Relaxed crystal structures

In2F3 (C2/m), relaxed in r2SCAN:
{"group": "C2/m", "cell": {"a": 15.227, "b": 4.276, "c": 5.999, "beta": 112.8}, "sites": [["In", "4i", 0.0349, 0, 0.2507], ["In", "4i", 0.2676, 0, 0.7979], ["F", "4i", 0.0874, 0, 0.6434], ["F", "4i", 0.1932, 0, 0.377], ["F", "4i", 0.438, 0, 0.6792]]}

In2F3 (P21/c), relaxed in r2SCAN:
{"group": "P2_1/n", "cell": {"a": 6.453, "b": 6.454, "c": 9.437, "beta": 102.75}, "sites": [["In", "2a", 0, 0, 0], ["In", "2d", 0, 0, 0.5], ["In", "4e", 0.4881, 0.9468, 0.2667], ["F", "4e", 0.1131, 0.0075, 0.2289], ["F", "4e", 0.708, 0.1328, -0.0047], ["F", "4e", 0.1215, 0.3006, 1.0151]]}
